Relaxed structures from a DFT study of NH adsorbed on Ru(0001), with a quarter layer of O in hcp hollows (2×2)

They can include metastable forms and reference structures, such as a clean host or a free molecule. Learned potentials proposed many of the starting structures, and made any amorphous part.

A slab (HNO4Ru64), relaxed in rev-vdW-DF2 with the first 32 atoms held:
70
Lattice="10.8452 0 0 -5.4226 9.3922 0 0 0 24.1272" pbc="T T F"
Ru 0 1.565 5.027
Ru 2.711 1.565 5.027
Ru 5.423 1.565 5.027
Ru 8.134 1.565 5.027
Ru -1.356 3.914 5.027
Ru 1.356 3.914 5.027
Ru 4.066 3.914 5.027
Ru 6.779 3.914 5.027
Ru -2.711 6.262 5.027
Ru 0 6.262 5.027
Ru 2.711 6.262 5.027
Ru 5.423 6.262 5.027
Ru -4.066 8.609 5.027
Ru -1.356 8.609 5.027
Ru 1.356 8.609 5.027
Ru 4.066 8.609 5.027
Ru 1.356 0.783 7.164
Ru 4.066 0.783 7.164
Ru 6.779 0.783 7.164
Ru 9.49 0.783 7.164
Ru 0 3.131 7.164
Ru 2.711 3.131 7.164
Ru 5.423 3.131 7.164
Ru 8.134 3.131 7.164
Ru -1.356 5.479 7.164
Ru 1.356 5.479 7.164
Ru 4.066 5.479 7.164
Ru 6.779 5.479 7.164
Ru -2.711 7.827 7.164
Ru 0 7.827 7.164
Ru 2.711 7.827 7.164
Ru 5.423 7.827 7.164
Ru 2.723 1.536 9.317
Ru 8.15 1.546 9.311
Ru 0.007 1.562 9.266
Ru 5.416 1.565 9.276
Ru -1.331 3.91 9.311
Ru 1.335 3.926 9.315
Ru 4.09 3.927 9.312
Ru 6.757 3.926 9.314
Ru 0.007 6.239 9.315
Ru 5.422 6.235 9.312
Ru -2.714 6.267 9.276
Ru 2.714 6.26 9.267
Ru -4.037 8.615 9.317
Ru -1.376 8.621 9.287
Ru 1.379 8.616 9.316
Ru 4.045 8.622 9.315
Ru 2.725 3.114 11.328
Ru 8.136 3.13 11.324
Ru 5.445 7.824 11.328
Ru 9.422 0.729 11.422
Ru 1.401 0.757 11.405
Ru 6.877 0.755 11.418
Ru 0.013 3.216 11.422
Ru 5.425 3.22 11.418
Ru -1.282 5.408 11.418
Ru 1.279 5.446 11.42
Ru 4.146 5.433 11.421
Ru 6.703 5.433 11.418
Ru 0.009 7.822 11.39
Ru 2.701 7.91 11.42
Ru 4.022 0.788 11.49
Ru -2.738 7.864 11.49
O -0.002 1.567 12.567
O 5.518 1.64 12.602
O -2.728 6.142 12.602
O 2.718 6.258 12.558
N -1.301 8.579 12.692
H -1.285 8.569 13.719

A slab (HNO4Ru64), relaxed in vdW-DF2 with the first 32 atoms held:
70
Lattice="11.1785 0 0 -5.5893 9.6809 0 0 0 24.8688" pbc="T T F"
Ru 0 1.613 5.181
Ru 2.795 1.613 5.181
Ru 5.589 1.613 5.181
Ru 8.384 1.613 5.181
Ru -1.398 4.034 5.181
Ru 1.398 4.034 5.181
Ru 4.191 4.034 5.181
Ru 6.987 4.034 5.181
Ru -2.795 6.455 5.181
Ru 0 6.455 5.181
Ru 2.795 6.455 5.181
Ru 5.589 6.455 5.181
Ru -4.191 8.874 5.181
Ru -1.398 8.874 5.181
Ru 1.398 8.874 5.181
Ru 4.191 8.874 5.181
Ru 1.398 0.807 7.384
Ru 4.191 0.807 7.384
Ru 6.987 0.807 7.384
Ru 9.782 0.807 7.384
Ru 0 3.227 7.384
Ru 2.795 3.227 7.384
Ru 5.589 3.227 7.384
Ru 8.384 3.227 7.384
Ru -1.398 5.647 7.384
Ru 1.398 5.647 7.384
Ru 4.191 5.647 7.384
Ru 6.987 5.647 7.384
Ru -2.795 8.068 7.384
Ru 0 8.068 7.384
Ru 2.795 8.068 7.384
Ru 5.589 8.068 7.384
Ru 0.007 1.61 9.542
Ru 2.796 6.453 9.543
Ru 2.808 1.577 9.604
Ru 5.579 1.614 9.556
Ru 8.401 1.589 9.598
Ru -1.368 4.032 9.598
Ru 1.372 4.049 9.603
Ru 6.96 4.049 9.601
Ru 4.22 4.051 9.601
Ru 0.007 6.427 9.606
Ru 5.588 6.421 9.601
Ru -2.8 6.463 9.556
Ru -4.155 8.882 9.604
Ru -1.421 8.887 9.569
Ru 1.424 8.882 9.607
Ru 4.165 8.889 9.603
Ru 2.811 3.204 11.666
Ru 8.387 3.226 11.661
Ru 0.022 8.056 11.748
Ru 5.618 8.066 11.666
Ru 9.701 0.742 11.775
Ru 1.458 0.772 11.757
Ru 7.103 0.776 11.774
Ru 0.017 3.33 11.775
Ru 5.592 3.335 11.773
Ru -1.312 5.562 11.774
Ru 1.305 5.608 11.775
Ru 4.284 5.595 11.777
Ru 6.895 5.59 11.773
Ru 2.783 8.168 11.775
Ru 4.132 0.818 11.854
Ru -2.834 8.114 11.854
O -0.001 1.614 12.905
O 5.696 1.699 12.95
O -2.815 6.319 12.95
O 2.799 6.452 12.902
N -1.334 8.838 13.049
H -1.305 8.821 14.071

A slab (HNO4Ru64), relaxed in RPBE with the first 32 atoms held:
70
Lattice="10.939 0 0 -5.4695 9.4735 0 0 0 24.336" pbc="T T F"
Ru 0 1.579 5.07
Ru 2.735 1.579 5.07
Ru 5.47 1.579 5.07
Ru 8.204 1.579 5.07
Ru -1.368 3.947 5.07
Ru 1.368 3.947 5.07
Ru 4.102 3.947 5.07
Ru 6.837 3.947 5.07
Ru -2.735 6.316 5.07
Ru 0 6.316 5.07
Ru 2.735 6.316 5.07
Ru 5.469 6.316 5.07
Ru -4.102 8.684 5.07
Ru -1.368 8.684 5.07
Ru 1.368 8.684 5.07
Ru 4.102 8.684 5.07
Ru 1.368 0.79 7.226
Ru 4.102 0.79 7.226
Ru 6.837 0.79 7.226
Ru 9.572 0.79 7.226
Ru 0 3.158 7.226
Ru 2.735 3.158 7.226
Ru 5.469 3.158 7.226
Ru 8.204 3.158 7.226
Ru -1.368 5.526 7.226
Ru 1.368 5.526 7.226
Ru 4.102 5.526 7.226
Ru 6.837 5.526 7.226
Ru -2.735 7.895 7.226
Ru 0 7.895 7.226
Ru 2.735 7.895 7.226
Ru 5.47 7.895 7.226
Ru 0.006 1.575 9.342
Ru 2.737 6.314 9.342
Ru 2.747 1.547 9.4
Ru 5.462 1.58 9.351
Ru 8.22 1.557 9.393
Ru -1.341 3.945 9.393
Ru 1.343 3.962 9.398
Ru 4.127 3.963 9.394
Ru 6.812 3.962 9.396
Ru -2.739 6.322 9.351
Ru 0.007 6.291 9.398
Ru 5.468 6.287 9.394
Ru -4.069 8.69 9.4
Ru -1.391 8.697 9.366
Ru 1.392 8.691 9.399
Ru 4.077 8.698 9.398
Ru 2.748 3.14 11.419
Ru 8.206 3.158 11.414
Ru 5.492 7.893 11.419
Ru 9.502 0.735 11.519
Ru 1.409 0.766 11.502
Ru 6.938 0.764 11.516
Ru 0.013 3.245 11.519
Ru 5.471 3.25 11.514
Ru -1.294 5.452 11.516
Ru 1.287 5.493 11.518
Ru 4.182 5.481 11.518
Ru 6.759 5.479 11.514
Ru 0.002 7.894 11.483
Ru 2.723 7.981 11.518
Ru 4.057 0.792 11.593
Ru -2.758 7.933 11.593
O -0.004 1.582 12.677
O 5.568 1.663 12.711
O -2.758 6.189 12.711
O 2.74 6.313 12.667
N -1.314 8.654 12.798
H -1.294 8.642 13.823
